Relaxed structures from a DFT study of these cases:
- an In vacancy with added H near the interface of amorphous Al2O3 on amorphous In3GaZn2O8
- an In vacancy near the interface of amorphous Al2O3 on amorphous In3GaZn2O8

They can include metastable forms and reference structures, such as a clean host or a free molecule. Learned potentials proposed many of the starting structures, and made any amorphous part.

A periodic cell (Al52Ga10HIn29O158Zn20, charge -2), relaxed in r2SCAN:
270
Lattice="11 0 0 0 11 0 0 0 26.1985" pbc="T T T"
O 7.531 9.434 0.229
O 0.369 10.118 0.174
In 8.312 3.473 0.302
In 2.542 3.772 0.584
O 5.598 7.097 0.601
Zn 3.548 0.405 0.749
Zn 6.9 0.182 0.854
O 9.249 5.174 0.971
O 5.941 3.143 1.148
Ga 5.746 5.205 1.051
In 3.514 7.456 1.066
O 1.358 7.76 1.15
In 9.389 9.145 1.119
O 3.86 5.219 1.388
In 0.104 6.058 1.407
Zn 0.035 2.509 1.56
O 9.171 2.276 1.74
O 3.27 9.724 1.689
O 3.271 2.092 1.873
Zn 1.335 9.754 1.934
O 1.027 4.047 2.246
O 9.399 7.501 2.412
O 5.837 0.125 2.462
O 0.839 0.874 2.548
O 8.811 10.57 2.574
Zn 8.456 5.707 2.675
In 5.296 2.141 2.843
O 6.527 5.621 2.762
O 3.979 7.308 3.118
Ga 2.324 1.624 3.442
Zn 4.141 5.238 3.394
Ga 10.306 0.182 3.479
In 4.326 9.56 3.499
Zn 8.853 2.754 3.574
O 0.554 6.569 3.583
O 0.19 9.501 3.559
O 7.126 2.018 3.966
O 9.433 4.541 4.018
Ga 10.141 7.759 4.122
O 3.626 0.519 4.212
O 4.712 3.599 4.212
Zn 2.313 7.203 4.199
O 6.157 8.984 4.225
In 7.272 10.766 4.235
In 0.651 4.505 4.31
In 6.427 6.934 4.582
O 9.949 1.487 4.672
O 1.76 2.669 4.836
O 2.659 5.388 4.786
O 8.517 7.175 5.033
O 2.946 8.826 5.076
Zn 1.148 9.537 5.295
In 6.324 2.926 5.7
O 6.825 5.05 5.742
O 8.788 10.189 5.685
O 10.834 8.167 5.841
O 6.363 0.604 6.046
Zn 4.278 0.608 6.052
In 8.949 5.051 6.069
In 3.199 4.048 6.196
O 0.109 4.928 6.298
O 5.219 7.074 6.319
Zn 1.236 1.669 6.461
In 9.113 1.03 6.642
O 4.485 2.466 6.619
O 1.313 10.732 6.739
O 8.177 3.019 6.805
Zn 0.377 6.681 7.03
In 3.897 8.436 6.999
In 8.865 8.486 6.972
Zn 5.884 5.602 7.4
O 10.697 1.876 7.533
O 9.35 6.489 7.617
O 4.261 10.402 7.566
O 2.099 3.004 7.663
O 1.864 7.89 7.73
O 4.202 4.865 8.07
Ga 0.993 9.61 8.137
In 6.38 10.935 8.096
O 7.204 8.921 8.198
O 8.343 0.671 8.645
O 10.298 9.085 8.632
In 3.962 2.79 8.737
O 5.925 1.968 8.89
In 7.823 2.888 8.939
In 0.351 3.09 9.001
O 6.88 4.984 9.022
Zn 8.684 5.805 9.292
O 4.171 8.297 9.269
Zn 2.345 7.388 9.599
O 9.539 4.052 9.663
O 1.719 9.906 9.801
O 3.126 1.337 10.019
H 4.553 7.805 10.017
In 3.785 10.333 10.06
O 5.822 10.549 10.128
O 1.768 3.7 10.343
In 5.089 5.396 10.274
Ga 10.391 8.25 10.32
In 6.976 8.699 10.296
O 10.597 1.574 10.507
O 0.647 6.942 10.452
O 8.764 7.367 10.456
Zn 1.245 0.609 10.653
In 8.95 0.255 10.808
O 4.622 3.437 10.769
O 3.292 6.278 10.826
Zn 5.913 1.878 10.941
O 7.867 2.102 11.001
O 6.169 6.976 11.177
Ga 2.979 2.772 11.56
In 1.554 5.362 11.585
O 10.357 9.616 11.606
In 9.486 3.193 11.77
O 7.623 9.993 11.877
Zn 7.913 6.454 12.04
O 3.983 9.802 12.112
O 1.974 1.378 12.285
O 8.048 4.631 12.54
O 10.95 4.421 12.577
Zn 5.765 10.572 12.61
O 5.285 1.502 12.736
O 2.828 4.153 12.829
O 9.954 1.423 13.246
Ga 10.037 8.933 13.312
O 8.627 7.662 13.421
In 2.663 9.173 13.526
Ga 0.792 1.264 13.629
O 0.666 8.096 13.779
Zn 3.746 5.403 13.852
O 3.388 7.295 14.075
Ga 5.772 2.431 14.205
Al 7.761 4.322 14.238
Al 0.168 4.192 14.293
O 5.7 4.328 14.334
O 1.318 10.695 14.406
O 7.62 2.558 14.501
O 6.232 10.24 14.532
In 7.218 8.455 14.661
O 0.852 2.669 14.799
O 9.437 9.879 14.837
O 1.274 5.383 14.898
O 9.553 4.489 14.985
In 9.049 1.108 15.152
Al 0.874 7.064 15.205
O 7.464 5.711 15.382
O 3.139 9.319 15.664
O 5.166 1.576 15.798
O 5.66 7.48 15.825
Al 5.714 5.49 15.916
O 3.945 5.676 15.9
O 10.229 7.208 15.946
Al 3.699 7.564 15.901
Al 6.023 0.003 16.108
Al 9.097 5.856 16.063
Al 1.8 10.385 16.11
Al 9.745 8.918 16.341
O 2.852 3.38 16.416
Al 2.289 5.105 16.519
Al 1.179 2.512 16.587
O 1.984 7.043 16.566
O 7.683 0.401 16.658
O 10.271 1.913 16.741
O 8.051 8.455 16.666
O 1.976 0.954 16.841
Al 4.429 2.804 16.922
O 0.313 9.617 16.904
O 5.7 4.08 17.125
O 0.466 4.143 17.158
O 5.495 9.777 17.28
Al 9.716 3.432 17.504
Al 6.455 8.069 17.455
O 8.902 5.045 17.603
O 7.949 2.826 17.879
O 4.039 7.701 17.87
O 6.671 6.3 18.007
Al 7.184 4.463 18.089
Al 7.842 1.135 18.272
O 2.479 5.205 18.34
Al 4.144 9.368 18.324
O 2.611 10.144 18.265
O 4.179 1.881 18.396
Al 0.852 9.519 18.637
Al 2.508 0.996 18.667
Al 2.684 6.894 18.719
O 1.37 2.43 18.758
Al 1.078 4.284 19.006
O 6.438 0.505 19.175
O 1.316 7.91 19.172
O 6.768 8.491 19.218
O 10.134 8.997 19.228
O 9.27 0.758 19.302
O 10.115 3.362 19.297
Al 10.836 1.737 19.526
O 0.004 5.642 19.509
O 0.745 0.095 19.553
Al 7.198 6.775 19.679
Al 5.03 1.465 19.92
O 7.458 4.658 19.893
Al 10.654 7.353 19.898
Al 9.378 4.959 19.986
O 8.9 6.75 20.057
O 4.525 9.342 20.136
Al 9.457 10.251 20.229
Al 6.367 9.931 20.279
O 3.316 0.825 20.398
O 3.425 6.726 20.393
O 1.857 4.196 20.805
O 5.84 2.79 20.908
O 5.919 6.36 20.87
O 7.958 10.121 21.074
Al 4.778 7.718 21.203
O 0.417 1.822 21.264
Al 6.092 4.608 21.262
Al 0.927 0.114 21.43
O 5.537 0.319 21.409
Al 2.928 5.442 21.48
Al 3.768 10.429 21.479
O 0.1 7.396 21.627
O 2.059 9.767 21.558
O 9.721 4.639 21.725
O 10.386 10.332 21.721
Al 1.376 3.033 22.031
O 6.129 8.72 21.956
O 4.332 4.54 22.144
Al 6.39 1.679 22.231
Al 1.679 8.085 22.354
Al 0.119 5.714 22.508
O 3.611 8.184 22.536
Al 7.541 9.438 22.642
O 8.089 2.095 22.68
O 1.907 6.242 22.677
O 7.118 4.724 22.802
Al 8.676 3.825 22.885
O 2.764 2.348 22.951
O 0.673 4.01 23.262
O 3.93 10.834 23.316
O 0.972 0.359 23.44
Al 10.456 9.941 23.424
Al 4.106 3.383 23.475
O 8.983 8.817 23.471
O 7.011 10.913 23.635
O 5.547 2.338 23.662
Al 2.61 0.828 23.861
O 0.738 8.74 23.854
O 10.173 5.933 23.99
O 4.996 6.338 24.099
Al 8.306 1.147 24.216
Al 6.548 5.666 24.217
Al 4.122 7.803 24.165
Al 5.355 10.694 24.368
O 9.773 0.244 24.547
O 9.256 3.51 24.534
Al 9.307 7.338 24.47
O 7.582 7.018 24.806
O 5.361 8.989 24.797
Al 10.958 4.092 24.859
Al 0.456 0.692 25.33
O 3.989 3.38 25.257
O 2.809 8.008 25.316
O 2.286 0.762 25.548
O 7.428 1.714 25.647
Al 5.651 2.555 25.589
O 6.578 4.519 25.566
Al 1.012 8.421 25.627
O 5.147 0.71 25.812
O 0.304 2.434 25.785
Al 6.56 8.128 25.793
O 1.04 5.016 25.941
O 10.235 7.832 25.877

A periodic cell (Al52Ga10HIn29O158Zn20, charge +2, net moment 2 μB), relaxed in r2SCAN:
270
Lattice="11 0 0 0 11 0 0 0 26.1985" pbc="T T T"
O 0.347 10.102 0.208
In 8.279 3.528 0.307
O 7.519 9.469 0.257
In 2.548 3.77 0.649
O 5.56 7.128 0.644
Zn 6.885 0.216 0.844
Zn 3.561 0.382 0.786
Ga 5.725 5.24 1.077
O 9.226 5.18 1.05
In 3.482 7.471 1.122
In 9.391 9.165 1.087
O 5.942 3.192 1.169
O 1.331 7.761 1.184
In 0.09 6.062 1.418
O 3.844 5.229 1.45
Zn 0.06 2.448 1.611
O 9.18 2.321 1.724
O 3.265 9.71 1.745
O 3.273 2.071 1.942
Zn 1.328 9.743 1.964
O 1.023 4.003 2.292
O 9.411 7.529 2.404
O 5.824 0.158 2.469
O 8.826 10.619 2.53
O 0.849 0.823 2.58
Zn 8.435 5.768 2.723
In 5.3 2.169 2.837
O 6.506 5.625 2.806
O 3.93 7.307 3.194
Zn 4.083 5.228 3.442
Ga 10.296 0.134 3.51
Ga 2.313 1.576 3.498
Zn 8.834 2.792 3.532
O 0.55 6.547 3.62
O 0.202 9.474 3.626
In 4.257 9.51 3.583
O 7.138 2.033 3.982
O 9.413 4.548 4.047
Ga 10.176 7.765 4.099
In 7.234 10.753 4.142
O 6.13 8.98 4.227
O 3.559 0.438 4.302
O 4.689 3.58 4.27
In 0.625 4.477 4.333
Zn 2.294 7.168 4.307
O 10.054 1.579 4.59
In 6.36 6.936 4.559
O 2.614 5.326 4.838
O 1.755 2.615 4.925
O 8.506 7.15 4.988
O 2.864 8.806 5.221
Zn 1.1 9.559 5.392
O 8.879 10.212 5.471
In 6.306 2.956 5.675
O 6.817 5.077 5.833
O 10.809 8.126 5.901
O 6.367 0.534 6.026
Zn 4.326 0.528 6.071
In 8.945 5.066 6.074
In 3.164 3.909 6.172
O 4.995 6.994 6.167
O 0.091 4.905 6.343
In 9.18 1.058 6.413
Zn 1.135 1.676 6.562
O 4.525 2.39 6.656
O 8.137 2.993 6.765
In 8.845 8.447 6.758
O 1.007 10.748 6.876
Zn 0.368 6.63 7.105
In 3.8 8.33 7.116
Zn 5.783 5.714 7.355
O 10.536 2.155 7.537
O 9.306 6.486 7.678
O 4.268 10.349 7.671
O 2.134 2.864 7.776
O 7.115 8.775 7.798
O 1.733 7.848 7.915
O 4.179 4.75 8.028
In 6.433 10.786 8.017
O 8.436 0.487 8.344
Ga 0.925 9.554 8.255
In 4.082 2.646 8.715
In 8.056 2.561 8.825
O 10.18 9.255 8.871
O 6.073 1.845 8.966
In 0.446 3.134 9.124
O 6.481 5.909 9.214
O 4.303 7.944 9.216
Zn 8.564 5.682 9.269
O 9.377 3.951 9.691
In 6.519 8.039 9.665
O 1.871 9.763 9.848
Zn 2.277 7.636 9.934
In 4.493 5.522 10.008
In 4.019 10.135 9.955
O 3.396 1.216 10.09
O 6.128 10.089 10.104
In 9.381 0.042 10.162
O 10.916 1.407 10.312
O 1.895 3.864 10.424
O 8.518 7.285 10.44
Ga 10.165 8.123 10.384
O 0.504 6.952 10.612
Zn 1.584 0.517 10.717
O 4.668 3.521 10.708
O 8.048 1.638 10.875
Zn 6.029 1.876 10.949
O 3.115 6.411 11.209
Ga 3.098 2.79 11.503
O 9.991 9.593 11.575
O 6.206 7.222 11.839
In 9.277 2.954 11.867
In 1.384 5.41 11.853
O 3.7 9.912 12.054
Zn 8.169 6.425 12.17
O 2.056 1.497 12.305
O 10.869 4.055 12.413
O 8.015 4.594 12.514
O 5.287 1.495 12.661
O 5.844 8.114 12.76
O 3.014 4.048 13.018
Zn 5.172 10.595 12.991
O 10.018 1.463 13.325
O 8.662 7.788 13.43
Ga 10.009 9.093 13.36
In 2.578 9.111 13.546
Ga 0.849 1.357 13.637
H 2.511 3.614 13.738
O 0.636 8.263 13.719
Zn 4.148 5.47 13.893
O 5.704 4.252 14.121
O 0.976 5.613 14.055
O 3.598 7.313 14.053
Ga 5.778 2.405 14.155
Al 10.978 4.193 14.159
Al 7.585 4.36 14.22
O 7.627 2.556 14.418
O 1.362 10.794 14.406
In 7.087 8.371 14.637
O 6.23 10.294 14.551
O 1.013 2.87 14.711
O 9.442 4.55 14.944
O 9.457 10.008 14.864
Al 0.74 7.036 14.999
In 9.057 1.162 15.19
O 7.342 5.822 15.345
O 3.075 9.303 15.642
O 5.189 1.618 15.772
O 10.181 7.259 15.857
Al 3.662 7.587 15.914
O 4.074 5.74 16.019
Al 9.013 5.938 16.003
O 5.627 7.661 15.998
Al 6.047 0.062 16.148
Al 1.81 10.459 16.122
O 1.921 6.85 16.253
Al 9.76 8.984 16.32
O 2.946 3.472 16.392
Al 5.797 5.822 16.42
Al 1.25 2.622 16.527
O 10.368 2.062 16.631
O 8.068 8.53 16.632
O 7.703 0.446 16.686
Al 2.432 5.155 16.691
O 2.022 1.057 16.797
Al 4.515 2.864 16.916
O 0.32 9.677 16.898
O 0.589 4.295 17.057
O 5.789 4.123 17.178
O 5.478 9.877 17.347
Al 9.796 3.534 17.451
O 8.893 5.106 17.539
Al 6.535 8.297 17.505
O 8.059 2.84 17.867
O 3.864 7.764 17.881
O 6.641 6.384 17.98
Al 7.274 4.405 18.138
O 2.603 10.232 18.216
Al 7.878 1.169 18.307
O 4.229 1.953 18.382
Al 4.107 9.416 18.361
O 2.526 5.291 18.456
Al 2.546 1.081 18.647
Al 0.851 9.603 18.634
O 1.409 2.519 18.733
Al 2.704 6.956 18.931
Al 1.097 4.34 19.064
O 6.47 0.569 19.194
O 10.201 3.462 19.237
O 1.309 7.978 19.15
O 10.136 9.071 19.227
O 9.317 0.826 19.305
O 6.809 8.553 19.252
Al 10.88 1.803 19.526
O 0.025 5.722 19.504
O 0.777 0.17 19.552
Al 7.2 6.814 19.693
Al 5.06 1.536 19.929
O 7.497 4.728 19.89
Al 10.652 7.431 19.876
Al 9.413 5.016 20.017
O 8.915 6.804 20.051
O 4.529 9.379 20.157
Al 9.464 10.318 20.248
Al 6.372 9.998 20.32
O 3.346 0.891 20.368
O 3.425 6.786 20.529
O 5.87 2.856 20.927
O 1.836 4.262 20.862
O 5.919 6.404 20.873
O 7.968 10.199 21.097
O 0.426 1.879 21.264
Al 6.095 4.656 21.316
Al 4.801 7.773 21.303
Al 0.939 0.167 21.444
O 5.547 0.385 21.412
Al 3.786 10.518 21.48
Al 2.927 5.472 21.577
O 0.148 7.429 21.611
O 2.087 9.828 21.559
O 9.768 4.631 21.713
O 10.412 10.355 21.721
O 6.144 8.787 21.98
Al 1.368 3.069 22.077
O 4.331 4.573 22.196
Al 6.414 1.733 22.266
Al 1.713 8.176 22.408
Al 0.089 5.727 22.562
O 3.605 8.232 22.607
O 8.105 2.175 22.713
O 1.857 6.301 22.723
Al 7.549 9.52 22.671
O 7.144 4.798 22.828
Al 8.714 3.912 22.943
O 2.756 2.382 22.987
O 0.674 4.048 23.32
O 3.949 10.89 23.313
O 0.973 0.401 23.443
Al 10.454 9.989 23.434
Al 4.101 3.407 23.523
O 8.982 8.877 23.479
O 5.55 2.387 23.69
O 7.013 10.989 23.65
Al 2.615 0.846 23.885
O 9.998 5.976 23.898
O 0.738 8.788 23.869
O 4.985 6.384 24.099
Al 8.335 1.226 24.246
Al 6.542 5.726 24.244
Al 4.114 7.847 24.233
Al 5.357 10.742 24.387
Al 9.252 7.394 24.473
O 9.782 0.277 24.572
O 9.3 3.482 24.583
O 7.543 7.087 24.849
O 5.338 9.043 24.846
Al 0.019 3.942 24.937
O 3.974 3.394 25.304
Al 0.476 0.65 25.361
O 2.783 8.005 25.359
O 2.301 0.688 25.568
Al 5.643 2.58 25.613
O 6.567 4.574 25.587
Al 0.997 8.42 25.647
O 7.422 1.759 25.673
O 5.145 0.747 25.841
O 0.364 2.378 25.843
Al 6.525 8.175 25.845
O 10.233 7.816 25.867
O 1.008 4.984 25.981

A periodic cell (Al52Ga10HIn29O158Zn20), relaxed in r2SCAN:
270
Lattice="11 0 0 0 11 0 0 0 26.1985" pbc="T T T"
O 7.522 9.467 0.249
O 0.357 10.131 0.203
In 8.297 3.521 0.316
In 2.535 3.777 0.625
O 5.572 7.124 0.629
Zn 3.563 0.403 0.79
Zn 6.912 0.222 0.864
O 9.237 5.203 1.008
Ga 5.727 5.235 1.075
In 3.493 7.479 1.117
In 9.391 9.169 1.097
O 5.943 3.192 1.17
O 1.342 7.784 1.184
O 3.845 5.234 1.437
In 0.092 6.085 1.423
Zn 0.033 2.499 1.591
O 9.164 2.289 1.72
O 3.269 9.728 1.744
O 3.27 2.093 1.937
Zn 1.332 9.763 1.962
O 1.023 4.032 2.287
O 9.408 7.535 2.413
O 5.824 0.164 2.471
O 8.805 10.599 2.542
O 0.847 0.857 2.557
Zn 8.441 5.763 2.693
In 5.297 2.174 2.842
O 6.512 5.633 2.796
O 3.925 7.315 3.183
Zn 4.075 5.235 3.434
Ga 10.292 0.171 3.462
Ga 2.302 1.608 3.493
Zn 8.822 2.799 3.523
O 0.546 6.572 3.623
O 0.191 9.504 3.614
In 4.256 9.526 3.587
O 7.128 2.038 3.99
O 9.405 4.561 4.037
Ga 10.159 7.782 4.113
O 6.13 8.978 4.21
In 7.228 10.761 4.169
O 3.547 0.461 4.291
O 4.693 3.597 4.255
In 0.62 4.495 4.328
Zn 2.292 7.186 4.306
O 10.037 1.576 4.58
In 6.368 6.936 4.567
O 2.616 5.345 4.835
O 1.746 2.64 4.922
O 8.499 7.171 5.005
O 2.864 8.823 5.21
Zn 1.094 9.578 5.377
O 8.839 10.215 5.521
In 6.293 2.974 5.679
O 6.811 5.097 5.844
O 10.797 8.153 5.901
O 6.317 0.533 6.018
Zn 4.29 0.563 6.075
In 8.942 5.064 6.075
In 3.143 3.96 6.211
O 4.99 7.01 6.165
O 0.091 4.928 6.323
In 9.21 1.064 6.43
Zn 1.137 1.698 6.576
O 4.507 2.428 6.652
O 8.123 2.992 6.753
In 8.832 8.454 6.804
O 1.02 10.759 6.863
Zn 0.361 6.646 7.098
In 3.799 8.345 7.122
Zn 5.782 5.75 7.382
O 10.535 2.146 7.56
O 9.308 6.483 7.674
O 4.247 10.37 7.658
O 2.132 2.897 7.78
O 1.733 7.855 7.895
O 7.102 8.776 7.867
In 6.418 10.794 8.012
O 4.181 4.79 8.066
Ga 0.919 9.56 8.237
O 8.424 0.481 8.346
In 4.082 2.688 8.726
In 8.064 2.563 8.818
O 6.071 1.87 8.941
O 10.177 9.252 8.857
In 0.432 3.107 9.141
O 6.494 5.928 9.225
O 4.292 7.993 9.219
Zn 8.562 5.695 9.283
O 9.365 3.955 9.697
In 6.519 8.087 9.776
O 1.843 9.768 9.832
Zn 2.306 7.633 9.929
In 3.985 10.154 9.938
O 3.368 1.237 10.068
In 4.567 5.534 10.092
O 6.094 10.184 10.117
In 9.383 0.038 10.167
O 10.914 1.392 10.341
O 1.872 3.86 10.427
O 8.554 7.292 10.427
Ga 10.186 8.119 10.383
O 0.533 6.958 10.599
Zn 1.578 0.495 10.746
O 4.667 3.507 10.729
O 8.055 1.63 10.863
Zn 6.021 1.765 10.917
O 3.11 6.393 11.207
Ga 3.075 2.792 11.489
O 9.983 9.576 11.582
O 6.166 7.285 11.774
In 9.238 2.973 11.878
In 1.376 5.411 11.856
O 3.656 9.918 12.018
Zn 8.015 6.477 12.15
O 2.056 1.499 12.313
O 10.857 4.045 12.406
O 7.979 4.609 12.509
O 5.35 1.349 12.635
O 6.034 8.408 12.726
Zn 5.35 10.375 12.82
O 3 4.048 13.005
O 10.012 1.471 13.329
Ga 10.009 9.027 13.361
O 8.733 7.672 13.498
In 2.618 9.105 13.548
Ga 0.841 1.349 13.635
H 2.504 3.616 13.731
O 0.661 8.261 13.735
Zn 4.161 5.473 13.865
Ga 5.773 2.317 14.108
O 5.669 4.178 14.098
O 0.962 5.595 14.058
O 3.512 7.268 14.084
Al 10.961 4.179 14.15
Al 7.544 4.33 14.205
O 7.62 2.526 14.399
O 1.37 10.796 14.411
In 7.068 8.36 14.577
O 6.262 10.307 14.562
O 1.004 2.863 14.713
O 9.428 4.522 14.941
O 9.474 9.987 14.852
Al 0.767 7.022 15.002
In 9.049 1.135 15.182
O 7.312 5.774 15.344
O 3.06 9.282 15.666
O 5.194 1.603 15.773
O 10.203 7.232 15.868
Al 3.645 7.559 15.913
O 4.072 5.714 16.03
Al 8.999 5.931 15.97
O 5.62 7.644 15.991
Al 6.052 0.046 16.139
Al 1.795 10.445 16.118
O 1.912 6.82 16.291
Al 9.762 8.953 16.3
O 2.942 3.446 16.401
Al 5.789 5.811 16.426
Al 1.241 2.606 16.521
O 10.36 2.049 16.634
O 8.072 8.496 16.612
O 7.708 0.431 16.699
Al 2.436 5.131 16.702
O 2.002 1.038 16.815
Al 4.52 2.845 16.908
O 0.31 9.662 16.908
O 0.591 4.27 17.071
O 5.783 4.109 17.193
O 5.478 9.867 17.348
Al 9.795 3.531 17.446
O 8.886 5.098 17.518
Al 6.539 8.289 17.48
O 8.058 2.83 17.87
O 3.865 7.745 17.89
O 6.641 6.371 17.98
Al 7.279 4.399 18.131
O 2.603 10.221 18.239
Al 7.881 1.162 18.309
O 4.227 1.933 18.382
Al 4.105 9.399 18.353
O 2.533 5.27 18.468
Al 0.847 9.587 18.644
Al 2.541 1.069 18.654
O 1.412 2.511 18.76
Al 2.699 6.939 18.936
Al 1.091 4.338 19.069
O 6.473 0.559 19.201
O 10.193 3.453 19.243
O 1.315 7.969 19.166
O 6.813 8.548 19.235
O 9.315 0.822 19.317
O 10.144 9.061 19.256
Al 10.879 1.8 19.532
O 0.018 5.716 19.493
O 0.769 0.161 19.562
Al 7.204 6.813 19.682
Al 5.054 1.516 19.928
O 7.498 4.71 19.889
Al 10.66 7.419 19.917
Al 9.418 5.02 20.02
O 8.908 6.797 20.056
O 4.535 9.365 20.155
Al 6.377 9.983 20.314
Al 9.473 10.315 20.259
O 3.347 0.873 20.38
O 3.426 6.778 20.537
O 5.867 2.838 20.924
O 1.839 4.273 20.876
O 5.921 6.395 20.859
O 7.971 10.189 21.097
O 0.428 1.88 21.272
Al 6.098 4.646 21.299
Al 4.807 7.765 21.292
O 5.547 0.363 21.417
Al 0.938 0.167 21.45
Al 3.779 10.486 21.491
Al 2.93 5.478 21.607
O 0.144 7.421 21.635
O 2.073 9.82 21.567
O 9.763 4.656 21.729
O 10.402 10.38 21.743
O 6.163 8.764 21.973
Al 1.372 3.073 22.079
O 4.348 4.567 22.193
Al 6.411 1.715 22.259
Al 1.697 8.141 22.4
Al 0.135 5.757 22.56
O 3.622 8.262 22.591
O 8.104 2.157 22.696
Al 7.561 9.506 22.67
O 7.144 4.786 22.818
O 1.914 6.298 22.785
Al 8.707 3.887 22.918
O 2.766 2.382 22.98
O 0.681 4.05 23.313
O 3.95 10.89 23.327
Al 10.465 9.989 23.447
O 0.979 0.408 23.456
Al 4.112 3.402 23.515
O 8.993 8.866 23.491
O 7.02 10.98 23.649
O 5.557 2.375 23.685
Al 2.619 0.856 23.891
O 0.748 8.793 23.879
O 10.099 5.957 23.972
O 5.005 6.398 24.085
Al 8.334 1.226 24.242
Al 6.55 5.716 24.237
Al 4.117 7.853 24.217
Al 5.365 10.743 24.392
Al 9.287 7.378 24.481
O 9.783 0.288 24.575
O 9.279 3.495 24.564
O 7.569 7.068 24.84
O 5.355 9.04 24.833
Al 10.982 4.055 24.913
O 3.984 3.4 25.295
Al 0.472 0.699 25.362
O 2.803 8.033 25.362
O 2.301 0.742 25.578
Al 5.653 2.585 25.612
O 6.567 4.563 25.58
O 7.423 1.759 25.667
Al 1.01 8.443 25.651
O 5.149 0.749 25.844
O 0.352 2.441 25.824
Al 6.542 8.166 25.828
O 10.243 7.84 25.879
O 1.026 5.028 25.982
